Relaxed point defects in SiTeS (P21/c)

Each is one defect in a periodic cell, named by the atoms that it adds and removes. Nearby atoms may have rearranged, and its site needn't be the most stable one. Unless it was free, the lattice is the bulk crystal's, which may come from another functional.

One interstitial B atom (BS16Si16Te16, charge -1), loosely relaxed in r2SCAN+rVV10:
49
Lattice="5.2319 -7.6883 5.7014 5.2319 7.6883 5.7014 -4.3938 0 12.5922" pbc="T T T"
Te 1.052 0.915 3.375
Si 4.219 -1.503 4.74
Si 4.588 6.764 5.055
Te 2.423 -3.001 5.484
S 4.068 0.586 5.493
Te 3.331 4.676 5.649
S -0.911 -0.907 6.434
Si 5.938 0.73 6.496
Si 5.622 -6.568 6.682
Si 4.227 -2.697 7.599
Si 3.386 4.829 8.147
S 3.441 -4.621 8.331
Te 2.471 -0.991 8.526
S 2.704 2.956 8.931
S 5.36 4.831 8.948
Te 6.064 0.914 9.033
S 5.909 -2.769 9.195
Si 5.089 -4.634 9.68
Te -1.385 0.944 9.675
Si 4.721 2.921 9.7
Si 2.544 -1.048 11.029
S 8.915 0.863 11.541
Te 1.153 -3.062 11.629
S 1.695 0.788 11.802
Te 0.991 4.728 11.963
S 4.416 -0.966 12.083
Te 5.003 -4.664 12.215
Te 4.93 2.937 12.242
S -3.057 -0.622 12.722
Si 3.655 -6.68 12.831
Si 3.599 0.892 12.774
Si 1.201 -2.906 14.149
Te 7.305 -0.821 14.516
Si 1.22 4.839 14.474
Te -0.119 -0.944 14.851
S 0.497 -4.778 14.978
S 3.173 -2.913 15.049
S 0.474 2.955 15.184
Te 3.723 0.783 15.309
S 3.2 4.731 15.278
Si 2.431 -4.734 15.848
Si 2.474 2.832 15.981
Si 7.566 -0.949 17.022
S 6.88 0.945 17.761
Te 2.372 -4.321 18.413
Te 2.754 2.85 18.478
B 1.18 -2.239 18.606
S 2.654 -1.057 18.75
Te 5.252 -0.774 20.87

One interstitial B atom (BS16Si16Te16, charge -3), loosely relaxed in r2SCAN+rVV10:
49
Lattice="5.2319 -7.6883 5.7014 5.2319 7.6883 5.7014 -4.3938 0 12.5922" pbc="T T T"
Te 0.863 0.834 3.26
Si 4.358 -0.933 4.987
Te 3.071 4.824 5.457
Te 3.051 -2.97 5.596
S 3.673 0.951 5.74
S -0.201 -0.667 6.343
Si 5.788 -6.65 6.448
Si 5.704 1.013 6.482
Si -1.43 0.852 7.161
Si 3.388 4.838 7.924
Si 3.32 -2.971 8.107
S 5.446 4.622 8.545
S 2.651 2.938 8.644
S 2.667 -4.89 8.806
S 5.345 -3.039 8.79
Te 2.117 -0.972 8.964
Te 5.962 0.855 9.021
Si 4.597 2.92 9.524
Si 4.669 -4.909 9.61
Te -1.079 1.006 9.685
Si 9.646 -0.846 10.557
Si 3.388 5.774 11.261
Si 2.474 -1.167 11.465
S 8.989 1.003 11.453
Te 0.899 -3.091 11.966
Te 4.5 3.434 11.977
Te 4.786 -4.649 12.091
S 1.955 0.769 12.129
S 4.446 -1.275 12.208
S -3.205 -0.843 12.527
B 1.906 6.235 12.485
Si 4.088 0.857 12.723
Si 1.677 5.345 14.242
Si 1.125 -2.992 14.45
S 1.052 3.264 14.464
Te 7.627 -0.894 14.714
S 3.152 -2.887 15.094
Te -0.221 -0.945 15.057
S 0.58 -4.86 15.331
Te 4.148 1.035 15.33
S 3.472 5.065 15.517
Si 2.754 3.063 15.73
Si 2.641 -4.773 15.986
Te 5.216 -2.317 17.415
S 7.023 0.471 18.09
S 1.96 -0.888 18.319
Te 2.56 3.038 18.301
Te 2.903 -4.692 18.5
Te 4.899 -0.909 20.695

One interstitial B atom (BS16Si16Te16, charge -2, atomic moments summing to 0.5 μB), loosely relaxed in r2SCAN+rVV10:
49
Lattice="5.2319 -7.6883 5.7014 5.2319 7.6883 5.7014 -4.3938 0 12.5922" pbc="T T T"
Te 0.883 0.889 3.251
Si 4.357 -0.955 4.957
Te 3.132 4.741 5.495
Te 3.101 -3.008 5.625
S 3.688 0.939 5.708
S -0.208 -0.726 6.257
Si 5.777 -6.643 6.443
Si 5.72 0.973 6.433
Si -1.396 0.822 7.119
Si 3.416 4.801 7.979
Si 3.354 -2.932 8.133
S 5.471 4.627 8.67
S 5.367 -2.959 8.846
S 2.711 2.895 8.752
S 2.698 -4.839 8.86
Te 2.11 -0.889 8.872
Te 6.032 0.813 8.95
Si 4.688 2.841 9.527
Si 4.714 -4.852 9.635
Te -1.116 0.964 9.652
Si 9.66 -0.884 10.61
Si 3.321 5.774 11.217
Si 2.392 -1.051 11.367
S 8.974 0.972 11.465
Te 1.01 -3.074 11.933
Te 4.84 -4.65 12.122
S 4.405 -0.927 12.12
S 1.666 0.815 12.129
Te 4.788 3.095 12.064
B 1.88 6.211 12.495
S -3.199 -0.859 12.585
Si 3.68 0.962 12.86
Si 1.684 5.354 14.262
Si 1.14 -2.969 14.429
S 1.036 3.275 14.492
Te 7.585 -0.918 14.663
Te -0.244 -0.941 15.03
S 3.166 -2.881 15.069
S 0.579 -4.853 15.262
Te 4.057 1.014 15.344
S 3.496 5.06 15.509
Si 2.714 3.101 15.789
Si 2.635 -4.781 15.935
Te 5.196 -2.308 17.416
S 7.051 0.446 18.034
S 1.968 -0.923 18.274
Te 2.606 3.008 18.336
Te 2.875 -4.695 18.453
Te 4.938 -0.898 20.745

One interstitial B atom (BS16Si16Te16, atomic moments summing to 0.5 μB), loosely relaxed in r2SCAN+rVV10:
49
Lattice="5.2319 -7.6883 5.7014 5.2319 7.6883 5.7014 -4.3938 0 12.5922" pbc="T T T"
Te 0.893 0.941 3.26
Te 3.289 4.688 5.527
Te 3.24 -2.956 5.667
S 3.9 0.905 5.766
S -0.842 -0.845 6.228
Si 5.904 0.96 6.521
Si 3.543 4.78 8.045
Si 3.389 -2.786 8.186
Te 1.911 -0.831 8.763
S 2.922 2.887 8.848
S 5.541 4.808 8.81
S 2.784 -4.708 8.929
S 5.402 -2.778 8.928
Te 6.19 0.866 9.022
Te -1.413 0.837 9.47
Si 4.804 -4.715 9.639
Si 4.913 2.928 9.649
Si 1.938 -0.813 11.307
S 9.211 0.919 11.278
Te 1.285 4.583 11.73
Te 1.027 -3.077 11.911
S 3.926 -0.528 11.998
Te 5.055 -4.644 12.138
S 0.631 0.731 12.077
Te 5.253 3.102 12.132
S -2.983 -0.926 12.598
Si 3.673 -6.661 12.688
Si 3.638 1.358 12.988
B 1.718 1.81 13.072
Si -3.685 0.974 13.333
Si 1.474 4.753 14.228
Te 7.418 -0.885 14.31
Si 1.233 -2.886 14.403
S 0.98 2.581 14.655
S 3.249 -2.901 15.143
Te -0.09 -0.865 15.101
S 0.558 -4.759 15.205
S 3.362 4.778 15.25
Te 4.333 0.96 15.376
Si 2.586 -4.79 15.907
Si 2.844 2.823 15.985
Si 7.64 -0.918 16.828
Si 0.267 6.69 17.488
Si 0.201 -0.974 17.593
S 6.921 0.964 17.584
S 2.221 -0.9 18.325
Te 2.845 -4.669 18.413
Te 2.739 3.052 18.475
Te 5.194 -1.083 20.665

One interstitial B atom (BS16Si16Te16, charge +2, atomic moments summing to 0.5 μB), loosely relaxed in r2SCAN+rVV10:
49
Lattice="5.2319 -7.6883 5.7014 5.2319 7.6883 5.7014 -4.3938 0 12.5922" pbc="T T T"
Te 0.905 0.856 3.303
Te 3.475 -3.115 5.573
Te 3.323 4.73 5.561
S 3.892 0.835 5.693
S -0.857 -0.823 6.376
Si 5.801 -6.72 6.532
B 5.632 -2.918 6.515
Si 5.844 0.779 6.586
Si 3.202 -2.948 8.137
Si 3.536 4.826 8.087
S 5.424 -2.904 8.437
Te 2.048 -0.836 8.717
S 2.834 2.921 8.8
S 5.54 4.728 8.871
S 2.753 -4.814 9.093
Te 6.062 0.741 9.073
Te -1.346 1.001 9.602
Si 4.802 2.862 9.628
Si 4.81 -4.841 9.655
Si 2.319 -0.968 11.231
S 9.079 0.989 11.413
Te 0.987 -3.001 11.834
S 1.703 0.963 11.932
Te 1.116 4.722 11.896
S 4.309 -0.98 12.02
Te 5.099 -4.596 12.14
Te 5.049 2.975 12.14
S -3.037 -0.796 12.559
Si 3.698 0.949 12.748
Si 3.683 -6.603 12.762
Si 1.251 -2.77 14.302
Te 7.412 -0.856 14.44
Si 1.281 4.836 14.418
Te 0.016 -0.642 14.822
S 3.256 -2.802 15.088
S 0.52 -4.581 15.218
S 0.565 2.943 15.161
Te 3.938 0.875 15.257
S 3.228 4.784 15.315
Si 2.554 -4.652 15.862
Si 2.557 2.842 15.946
Si 7.62 -0.899 16.962
Si 0.125 -0.924 17.268
S 6.924 1.005 17.691
S 2.086 -1.243 18.316
Te 2.768 -4.57 18.477
Te 2.881 2.689 18.48
Te 5.172 -0.803 20.686
Si 5.4 -0.894 23.191

One interstitial Ni atom (NiS16Si16Te16, charge +2, atomic moments summing to 1.8 μB), loosely relaxed in r2SCAN+rVV10:
49
Lattice="5.2319 -7.6883 5.7014 5.2319 7.6883 5.7014 -4.3938 0 12.5922" pbc="T T T"
Si 0.729 0.908 0.915
Te 0.909 0.863 3.408
Si 4.545 -0.872 5.034
Te 3.375 4.768 5.548
Te 3.286 -2.964 5.57
S 3.909 1.024 5.754
S -0.881 -1.005 6.267
Si 5.911 0.998 6.558
Si -1.523 0.886 6.988
Si 3.48 -2.897 8.075
Si 3.505 4.837 8.076
Te 2.126 -0.845 8.618
S 2.772 -4.77 8.841
S 2.792 2.931 8.775
S 5.474 -2.917 8.864
S 5.464 4.783 8.944
Te 6.136 0.877 9.061
Te -1.131 0.938 9.541
Si 4.762 -4.785 9.636
Si 4.751 2.878 9.644
Si 2.307 -0.891 11.113
S 9.284 0.944 11.4
Te 0.648 -2.627 11.926
S 1.556 0.996 11.865
Te 1.026 4.714 11.852
S 4.216 -0.921 12.029
Te 4.947 -4.7 12.143
Te 4.895 2.959 12.174
Ni -0.702 0.028 12.266
S -2.907 -0.972 12.739
Si 3.558 0.964 12.846
Si 1.207 -2.843 14.446
Te 7.348 -0.85 14.355
Si 1.307 4.821 14.355
S 3.237 -2.861 15.137
Te -0.195 -0.875 15.077
S 3.317 4.716 15.107
S 0.638 -4.787 15.176
S 0.558 3 15.216
Te 3.75 0.775 15.334
Si 2.663 -4.798 15.869
Si 2.568 2.896 15.97
Si 7.582 -0.979 16.859
Si 0.322 6.754 17.46
S 6.938 0.907 17.676
Te 3.227 -5.047 18.388
S 2.15 -0.902 18.357
Te 2.859 2.997 18.475
Te 5.368 -0.73 20.672

One interstitial Ni atom (NiS16Si16Te16, charge +4, atomic moments summing to 2.6 μB), loosely relaxed in r2SCAN+rVV10:
49
Lattice="5.2319 -7.6883 5.7014 5.2319 7.6883 5.7014 -4.3938 0 12.5922" pbc="T T T"
Te 0.978 0.821 3.277
Te 3.198 -3.076 5.411
Te 3.608 4.56 5.604
S 3.835 0.742 5.677
S -0.861 -0.86 6.288
Si 5.852 -6.707 6.514
Ni 5.43 -2.702 6.482
Si 5.735 0.916 6.628
Si 3.601 -2.913 8.005
Si 3.495 4.837 8.161
Te 2.386 -0.767 8.66
S 2.923 -4.776 8.754
S 5.661 -2.921 8.807
S 2.693 2.972 8.881
S 5.458 4.712 9.039
Te 5.784 0.697 9.153
Te -1.423 0.81 9.512
Si 4.903 -4.837 9.605
Si 4.62 2.888 9.8
Si 2.332 -0.985 11.208
S 9.096 0.86 11.418
Te 1.006 -3.026 11.733
Te 1.025 4.744 11.81
S 1.581 0.92 11.88
Te 5.031 -4.617 12.09
S 4.261 -0.945 12.148
Te 4.874 2.992 12.302
S -2.922 -0.791 12.551
Si 3.664 -6.646 12.69
Si 3.516 0.96 12.802
Si 1.374 -2.901 14.205
Si 1.168 4.864 14.304
Te 7.415 -0.795 14.367
S 3.348 -2.997 15.014
Te 0.31 -0.69 14.968
S 0.522 -4.667 15.062
S 0.348 3.014 15.09
S 3.117 4.748 15.236
Te 3.509 0.753 15.369
Si 2.534 -4.809 15.822
Si 2.29 2.924 15.956
Si 7.607 -0.927 16.893
Si 0.31 -1.066 17.477
Si 0.317 6.776 17.464
S 6.907 0.986 17.577
Te 2.688 -4.577 18.376
S 2.309 -0.859 18.424
Te 2.404 3.13 18.524
Te 5.19 -0.728 20.698

One interstitial Ni atom (NiS16Si16Te16), loosely relaxed in r2SCAN+rVV10:
49
Lattice="5.2319 -7.6883 5.7014 5.2319 7.6883 5.7014 -4.3938 0 12.5922" pbc="T T T"
Te 0.941 0.885 3.279
Te 2.986 -3.091 5.451
Te 3.277 4.674 5.565
S 3.91 0.752 5.73
S -0.837 -0.901 6.321
Si 5.843 -6.723 6.496
Ni 5.297 -2.726 6.499
Si 5.888 0.865 6.527
Si -1.503 1.01 7.044
Si 3.531 -2.84 7.944
Si 3.468 4.793 8.08
Te 2.196 -0.843 8.691
S 2.89 -4.712 8.808
S 5.595 -2.861 8.805
S 2.794 2.905 8.848
S 5.466 4.753 8.862
Te 6.125 0.846 9.037
Si 4.873 -4.751 9.59
Te -1.308 0.872 9.563
Si 4.784 2.872 9.648
Si 2.401 -0.987 11.194
S 9.087 0.902 11.416
Te 1.051 -2.998 11.819
Te 1.057 4.732 11.866
S 4.376 -0.963 12.038
S 1.706 0.899 11.957
Te 5.074 -4.656 12.117
Te 4.985 2.977 12.169
S -3.045 -0.893 12.612
Si 3.687 0.929 12.778
Si 1.283 -2.879 14.324
Te 7.388 -0.859 14.426
Si 1.267 4.801 14.384
S 0.577 -4.765 15.083
S 3.286 -2.943 15.104
Te 0.038 -0.857 15.065
S 0.58 2.897 15.109
S 3.243 4.759 15.211
Te 3.933 0.857 15.29
Si 2.563 -4.804 15.867
Si 2.564 2.851 15.93
Si 7.63 -0.935 16.937
Si 0.203 -1.157 17.577
S 6.969 0.979 17.652
Te 2.678 -4.614 18.406
S 2.283 -1.006 18.382
Te 2.783 2.913 18.447
Te 5.178 -0.862 20.731
Si 5.414 -0.967 23.235

One interstitial Ni atom (NiS16Si16Te16, charge +1, atomic moments summing to 0.8 μB), loosely relaxed in r2SCAN+rVV10:
49
Lattice="5.2319 -7.6883 5.7014 5.2319 7.6883 5.7014 -4.3938 0 12.5922" pbc="T T T"
Te 0.954 0.839 3.307
Te 3.078 -3.029 5.505
Te 3.295 4.685 5.577
S 3.956 0.803 5.672
S -0.844 -0.909 6.337
Si 5.806 -6.741 6.527
Ni 5.336 -2.726 6.48
Si 5.916 0.915 6.526
Si -1.516 0.992 7.072
Si 3.481 -2.918 8.064
Si 3.467 4.799 8.093
Te 2.196 -0.871 8.693
S 2.871 -4.808 8.84
S 5.558 -2.898 8.834
S 2.788 2.903 8.85
S 5.468 4.754 8.874
Te 6.131 0.841 9.031
Si 4.864 -4.825 9.627
Te -1.3 0.875 9.604
Si 4.777 2.869 9.643
Si 2.393 -0.983 11.215
S 9.066 0.906 11.426
Te 1.043 -3.008 11.787
Te 1.056 4.742 11.874
S 4.371 -0.967 12.043
S 1.713 0.913 11.953
Te 5.06 -4.678 12.129
Te 4.99 2.975 12.158
S -3.054 -0.868 12.603
Si 3.692 0.932 12.787
Si 1.275 -2.907 14.285
Te 7.383 -0.852 14.416
Si 1.258 4.806 14.385
Te 0.011 -0.872 14.973
S 0.567 -4.774 15.091
S 3.266 -2.927 15.098
S 0.571 2.903 15.118
S 3.237 4.773 15.206
Te 3.932 0.855 15.299
Si 2.56 -4.795 15.855
Si 2.563 2.86 15.918
Si 7.627 -0.936 16.931
Si 0.275 -1.061 17.454
S 6.965 0.974 17.667
S 2.301 -0.973 18.318
Te 2.672 -4.604 18.425
Te 2.809 2.937 18.435
Te 5.169 -0.839 20.703
Si 5.402 -0.956 23.211

One interstitial Ni atom (NiS16Si16Te16, charge +3, atomic moments summing to 0.8 μB), loosely relaxed in r2SCAN+rVV10:
49
Lattice="5.2319 -7.6883 5.7014 5.2319 7.6883 5.7014 -4.3938 0 12.5922" pbc="T T T"
Te 1.004 0.827 3.276
Te 3.267 -3.02 5.284
S 4.023 0.831 5.668
Te 3.289 4.689 5.653
S -0.913 -0.877 6.324
Si 5.844 -6.733 6.513
Ni 5.421 -2.723 6.505
Si 5.923 0.95 6.679
Si 3.629 -2.889 7.974
Si 3.401 4.84 8.16
Te 2.261 -0.865 8.527
S 2.963 -4.783 8.682
S 5.668 -2.905 8.818
S 2.704 2.936 8.895
S 5.377 4.782 9.023
Te 6.08 0.879 9.179
Te -1.366 0.817 9.537
Si 4.917 -4.831 9.578
Si 4.668 2.892 9.734
Si 2.346 -1.001 11.046
S 9.088 0.912 11.461
Te 1.028 -3.02 11.719
S 1.584 0.907 11.728
Te 1.003 4.696 11.9
Te 5.015 -4.645 12.083
S 4.253 -0.959 12.052
Te 4.881 2.985 12.294
S -3.008 -0.855 12.591
Si 3.504 0.948 12.647
Si 3.629 -6.659 12.717
Si 1.588 -2.919 14.142
Si 1.142 4.86 14.395
Te 7.299 -0.809 14.461
S 3.532 -3.024 14.997
Te 0.654 -0.576 14.991
S 0.651 -4.58 15.082
S 3.135 4.663 15.234
Te 3.241 0.623 15.27
S 0.287 3.061 15.267
Si 2.651 -4.789 15.877
Si 2.235 2.96 16.104
Si 7.546 -0.942 16.957
Si 0.425 -1.026 17.577
S 6.842 0.954 17.683
Te 2.72 -4.592 18.434
S 2.401 -0.918 18.517
Te 2.802 2.974 18.538
Te 5.187 -0.734 20.774
Si 5.418 -0.961 23.27

One interstitial Co atom (CoS16Si16Te16, charge +3, atomic moments summing to 3.3 μB), relaxed in r2SCAN+rVV10:
49
Lattice="5.2319 -7.6883 5.7014 5.2319 7.6883 5.7014 -4.3938 0 12.5922" pbc="T T T"
Si 0.717 0.963 0.904
Te 0.937 0.895 3.383
Si 4.549 -0.946 5.03
Te 3.387 -3.085 5.616
Te 3.73 4.579 5.559
S 3.791 0.878 5.858
S -0.835 -1.01 6.26
Si 5.782 0.944 6.64
Si -1.474 0.9 6.93
Si 3.528 -2.879 8.131
Si 3.652 4.818 8.133
Te 2.141 -0.858 8.679
S 2.906 2.925 8.803
S 2.818 -4.74 8.924
S 5.514 -2.886 8.956
S 5.593 4.765 9.028
Te 6.183 0.847 9.111
Te -1.418 0.856 9.54
Si 4.81 -4.765 9.701
Si 4.843 2.866 9.732
Si 2.286 -0.929 11.168
S 9.258 0.86 11.38
Te 1.037 4.706 11.754
Te 0.663 -2.703 11.891
S 1.577 1.007 11.855
S 4.203 -0.925 12.096
Co -0.749 0.29 12.059
Te 5.054 -4.699 12.219
Te 4.94 2.951 12.257
S -2.815 -0.876 12.688
Si 3.557 0.969 12.879
Te 7.467 -0.865 14.296
Si 1.273 4.816 14.258
Si 1.142 -2.824 14.393
S 3.172 -2.908 15.093
Te -0.171 -0.83 15.099
S 0.48 2.987 15.076
S 3.242 4.711 15.11
S 0.482 -4.73 15.156
Te 3.7 0.779 15.383
Si 2.494 -4.779 15.86
Si 2.454 2.882 15.903
Si 7.643 -0.99 16.816
Si 0.437 6.767 17.402
S 7.006 0.927 17.564
Te 3.087 -4.898 18.362
S 2.171 -0.839 18.365
Te 2.475 3.147 18.462
Te 5.344 -0.747 20.637

One interstitial Co atom (CoS16Si16Te16, charge +1, atomic moments summing to 1.9 μB), loosely relaxed in r2SCAN+rVV10:
49
Lattice="5.2319 -7.6883 5.7014 5.2319 7.6883 5.7014 -4.3938 0 12.5922" pbc="T T T"
Si 0.613 0.927 0.795
Te 0.927 0.875 3.29
Te 2.961 -2.926 5.465
Te 3.224 4.699 5.552
S 3.878 0.879 5.706
S -0.88 -0.901 6.307
Co 5.275 -2.894 6.433
Si 5.856 0.933 6.531
Si 3.465 -2.831 8.086
Si 3.435 4.813 8.068
Te 2.151 -0.816 8.699
S 2.848 -4.753 8.797
S 2.751 2.928 8.84
S 5.526 -2.863 8.857
S 5.432 4.771 8.859
Te 6.093 0.873 9.034
Si 4.832 -4.8 9.615
Te -1.308 0.889 9.56
Si 4.737 2.895 9.641
Si 2.353 -0.944 11.22
S 9.095 0.934 11.414
Te 1.009 -2.964 11.818
Te 1.01 4.745 11.851
S 4.337 -0.933 12.027
S 1.686 0.952 11.964
Te 5.041 -4.662 12.122
Te 4.983 3.006 12.151
S -3.075 -0.921 12.594
Si 3.693 -6.688 12.746
Si 3.672 0.966 12.781
Si 1.258 -2.873 14.321
Te 7.349 -0.852 14.414
Si 1.239 4.825 14.368
Te -0.027 -0.827 14.978
S 0.574 -4.752 15.116
S 3.258 -2.903 15.109
S 0.554 2.929 15.121
S 3.217 4.793 15.192
Te 3.897 0.89 15.294
Si 2.575 -4.783 15.861
Si 2.542 2.89 15.926
Si 7.583 -0.927 16.926
Si 0.147 -0.983 17.481
S 6.933 0.984 17.664
S 2.181 -0.985 18.317
Te 2.782 -4.694 18.428
Te 2.804 2.921 18.447
Te 5.14 -0.845 20.713
Si 5.378 -0.955 23.217

One interstitial Co atom (CoS16Si16Te16, charge -1), loosely relaxed in r2SCAN+rVV10:
49
Lattice="5.2319 -7.6883 5.7014 5.2319 7.6883 5.7014 -4.3938 0 12.5922" pbc="T T T"
Te 0.927 0.902 3.269
Si 4.573 -1.256 5.022
Te 2.911 -3.186 5.411
Te 3.26 4.674 5.589
S 3.901 0.711 5.705
S -0.82 -0.889 6.313
Co 5.277 -2.739 6.441
Si 5.839 -6.702 6.492
Si 5.866 0.81 6.525
Si -1.475 1.031 7.035
Si 3.605 -2.783 7.849
Si 3.466 4.796 8.101
S 5.707 -2.854 8.747
Te 2.218 -0.818 8.672
S 2.928 -4.605 8.839
S 2.795 2.917 8.885
S 5.464 4.766 8.878
Te 6.108 0.846 9.042
Si 4.921 -4.677 9.569
Te -1.308 0.869 9.558
Si 4.797 2.876 9.668
Si 2.393 -0.99 11.16
S 9.079 0.896 11.414
Te 1.06 -3.003 11.811
Te 1.068 4.752 11.886
S 4.356 -0.964 12.041
S 1.68 0.883 11.953
Te 5.114 -4.645 12.12
Te 4.992 2.95 12.195
S -3.045 -0.89 12.63
Si 3.657 0.923 12.782
Si 1.274 -2.868 14.318
Te 7.384 -0.849 14.432
Si 1.263 4.801 14.404
S 0.568 -4.765 15.053
S 3.282 -2.954 15.09
Te 0.047 -0.86 15.093
S 0.571 2.889 15.101
S 3.235 4.747 15.237
Te 3.913 0.834 15.299
Si 2.546 -4.81 15.854
Si 2.548 2.833 15.945
Si 7.645 -0.921 16.94
S 6.99 0.994 17.649
Si 0.184 6.713 17.557
Te 2.617 -4.567 18.386
S 2.322 -1.027 18.453
Te 2.743 2.891 18.453
Te 5.171 -0.868 20.755

One interstitial Co atom (CoS16Si16Te16, atomic moments summing to 1.1 μB), loosely relaxed in r2SCAN+rVV10:
49
Lattice="5.2319 -7.6883 5.7014 5.2319 7.6883 5.7014 -4.3938 0 12.5922" pbc="T T T"
Te 0.908 0.896 3.281
Te 2.845 -2.985 5.486
S 3.934 0.753 5.65
Te 3.253 4.713 5.577
S -0.856 -0.889 6.311
Co 5.191 -2.768 6.415
Si 5.81 -6.692 6.5
Si 5.868 0.892 6.53
Si 3.47 -2.818 7.964
Si 3.43 4.812 8.09
Te 2.16 -0.814 8.702
S 2.852 -4.699 8.816
S 5.564 -2.874 8.775
S 2.755 2.923 8.856
S 5.431 4.772 8.863
Te 6.081 0.861 9.043
Si 4.841 -4.74 9.59
Te -1.312 0.893 9.561
Si 4.749 2.889 9.648
Si 2.362 -0.959 11.198
S 9.054 0.931 11.417
Te 1.028 -2.991 11.786
Te 1.038 4.771 11.893
S 1.668 0.925 11.968
Te 5.054 -4.649 12.11
S 4.331 -0.943 12.055
Te 4.957 2.983 12.17
S -3.066 -0.845 12.599
Si 3.714 -6.669 12.747
Si 3.645 0.949 12.797
Si 1.252 -2.885 14.288
Te 7.348 -0.837 14.42
Si 1.231 4.83 14.404
Te 0.011 -0.862 15.022
S 0.557 -4.765 15.07
S 3.255 -2.926 15.068
S 0.546 2.923 15.126
S 3.212 4.791 15.217
Te 3.896 0.873 15.314
Si 2.548 -4.789 15.837
Si 2.535 2.88 15.936
Si 7.61 -0.915 16.931
Si 0.271 -1.17 17.513
S 6.95 0.992 17.664
Te 2.684 -4.605 18.373
S 2.29 -0.988 18.436
Te 2.757 2.935 18.445
Te 5.139 -0.823 20.722
Si 5.389 -0.934 23.23

One interstitial Co atom (CoS16Si16Te16, charge +2, atomic moments summing to 2.7 μB), loosely relaxed in r2SCAN+rVV10:
49
Lattice="5.2319 -7.6883 5.7014 5.2319 7.6883 5.7014 -4.3938 0 12.5922" pbc="T T T"
Si 0.604 0.867 0.792
Te 0.881 0.858 3.298
Te 3.378 -3.032 5.598
Te 3.206 4.694 5.562
S 3.856 0.989 5.679
S -0.907 -0.924 6.311
Si 5.839 0.982 6.54
Co 5.817 -2.974 6.617
Si 3.456 4.823 8.079
Si 3.333 -2.811 8.178
Te 2.054 -0.778 8.736
S 2.759 -4.759 8.833
S 2.766 2.936 8.846
S 5.416 -2.851 8.912
S 5.46 4.764 8.866
Te 6.069 0.84 9.027
Te -1.349 0.868 9.548
Si 4.752 -4.85 9.642
Si 4.749 2.898 9.649
Si 2.314 -0.927 11.262
S 9.103 0.946 11.395
Te 0.984 -2.969 11.841
Te 1.018 4.708 11.849
S 4.311 -0.935 12.024
S 1.67 0.975 11.995
Te 5.009 -4.689 12.134
Te 5.005 2.998 12.155
S -3.119 -0.979 12.583
Si 3.65 -6.718 12.738
Si 3.672 0.975 12.785
Si 1.239 -2.864 14.342
Te 7.348 -0.85 14.404
Si 1.247 4.819 14.362
Te -0.111 -0.81 14.903
S 3.237 -2.873 15.136
S 0.55 -4.717 15.192
S 0.563 2.938 15.151
S 3.227 4.801 15.185
Te 3.905 0.888 15.294
Si 2.584 -4.779 15.846
Si 2.561 2.899 15.926
Si 7.561 -0.947 16.912
Si 0.084 -0.832 17.386
S 6.897 0.962 17.655
S 2.11 -0.953 18.211
Te 2.972 -4.859 18.412
Te 2.834 2.923 18.456
Te 5.105 -0.863 20.679
Si 5.338 -0.968 23.188
